Relaxed surfaces of TiAl (P4/mmm)

Miller indices refer to the conventional cell with roughly a = 2.8 Å, c = 4.1 Å. A slab's termination, or an adsorbate's site, needn't be the most stable one. Unless it was free, the lattice is the bulk crystal's, which may come from another functional.

A (101) slab (10 Al and 10 Ti atoms, net moment 3.4 μB), relaxed in r2SCAN:
20
Lattice="4.9501 0 0 0 5.6204 0 0 0 23.9537" pbc="T T F"
Al 2.349 1.409 7.276
Al 2.349 4.211 7.276
Ti 4.839 0 7.431
Ti 4.839 2.81 7.429
Ti 3.344 0 9.665
Al 0.864 1.406 9.654
Ti 3.342 2.81 9.679
Al 0.864 4.215 9.654
Ti 1.759 0 11.977
Al 4.234 1.398 11.977
Ti 1.759 2.81 11.977
Al 4.234 4.223 11.977
Ti 0.174 0 14.288
Al 2.655 1.406 14.3
Ti 0.177 2.81 14.275
Al 2.655 4.215 14.3
Ti 3.63 0 16.522
Ti 3.629 2.81 16.524
Al 1.17 1.409 16.678
Al 1.17 4.211 16.678

A (100) slab (16 Al and 16 Ti atoms), relaxed in r2SCAN:
32
Lattice="5.6204 0 0 0 8.1501 0 0 0 25.9407" pbc="T T F"
Al 1.405 2.038 7.473
Al 4.215 2.038 7.473
Ti 0 0.022 8.815
Ti 2.81 0.022 8.815
Ti 0 4.053 8.815
Ti 2.81 4.053 8.815
Al 1.405 6.113 10.135
Al 4.215 6.113 10.135
Al 1.405 2.038 10.178
Al 4.215 2.038 10.178
Ti 0 0.002 11.582
Ti 2.81 0.002 11.582
Ti 0 4.073 11.582
Ti 2.81 4.073 11.582
Al 1.405 2.038 12.985
Al 4.215 2.038 12.985
Al 1.405 6.113 12.956
Al 4.215 6.113 12.956
Ti 0 4.077 14.359
Ti 2.81 4.077 14.359
Ti 0 8.148 14.359
Ti 2.81 8.148 14.359
Al 1.405 2.038 15.805
Al 4.215 2.038 15.805
Al 1.405 6.113 15.763
Al 4.215 6.113 15.763
Ti 0 4.097 17.126
Ti 2.81 4.097 17.126
Ti 0 8.128 17.126
Ti 2.81 8.128 17.126
Al 1.405 6.113 18.468
Al 4.215 6.113 18.468
